Relaxed structures: WC

Biaxial strain was applied to WC in the (100) plane. Positive strain is tensile. The atoms and the rest of the lattice relaxed, so that the only stress is the imposed one.

WC (P4/nmm), +0.75% biaxial strain in the (100) plane, relaxed in r2SCAN (VASP):
{"group": "Pmmn", "origin": 2, "cell": {"a": 3.016, "b": 3.056, "c": 4.592}, "sites": [["C", "2b", 0.25, 0.75, 0.718], ["W", "2b", 0.25, 0.75, 0.213]]}

WC (P4/nmm), +0.75% biaxial strain in the (100) plane, relaxed in PBEsol (VASP):
{"group": "Pmmn", "origin": 2, "cell": {"a": 3.023, "b": 3.067, "c": 4.477}, "sites": [["C", "2b", 0.25, 0.75, 0.7242], ["W", "2b", 0.25, 0.75, 0.2205]]}

WC (P4/nmm), +1.5% biaxial strain in the (100) plane, relaxed in r2SCAN (VASP):
{"group": "Pmmn", "origin": 2, "cell": {"a": 3.001, "b": 3.079, "c": 4.626}, "sites": [["C", "2b", 0.25, 0.75, 0.7184], ["W", "2b", 0.25, 0.75, 0.2119]]}

WC (P4/nmm), +1.5% biaxial strain in the (100) plane, relaxed in PBEsol (VASP):
{"group": "Pmmn", "origin": 2, "cell": {"a": 3.003, "b": 3.09, "c": 4.511}, "sites": [["C", "2b", 0.25, 0.75, 0.7232], ["W", "2b", 0.25, 0.75, 0.219]]}

WC (P4/nmm), +2.25% biaxial strain in the (100) plane, relaxed in r2SCAN (VASP):
{"group": "Pmmn", "origin": 2, "cell": {"a": 2.988, "b": 3.102, "c": 4.66}, "sites": [["C", "2b", 0.25, 0.75, 0.7192], ["W", "2b", 0.25, 0.75, 0.211]]}

WC (P4/nmm), +2.25% biaxial strain in the (100) plane, relaxed in PBEsol (VASP):
{"group": "Pmmn", "origin": 2, "cell": {"a": 2.986, "b": 3.113, "c": 4.544}, "sites": [["C", "2b", 0.25, 0.75, 0.7228], ["W", "2b", 0.25, 0.75, 0.2177]]}

WC (P4/nmm), +2.25% biaxial strain in the (100) plane, other dimensions held, relaxed in r2SCAN (VASP):
{"group": "Pmmn", "origin": 2, "cell": {"a": 3.033, "b": 3.102, "c": 4.66}, "sites": [["C", "2b", 0.25, 0.75, 0.7215], ["W", "2b", 0.25, 0.75, 0.2114]]}

WC (P4/nmm), +2.25% biaxial strain in the (100) plane, other dimensions held, relaxed in PBEsol (VASP):
{"group": "Pmmn", "origin": 2, "cell": {"a": 3.044, "b": 3.113, "c": 4.544}, "sites": [["C", "2b", 0.25, 0.75, 0.7259], ["W", "2b", 0.25, 0.75, 0.2191]]}
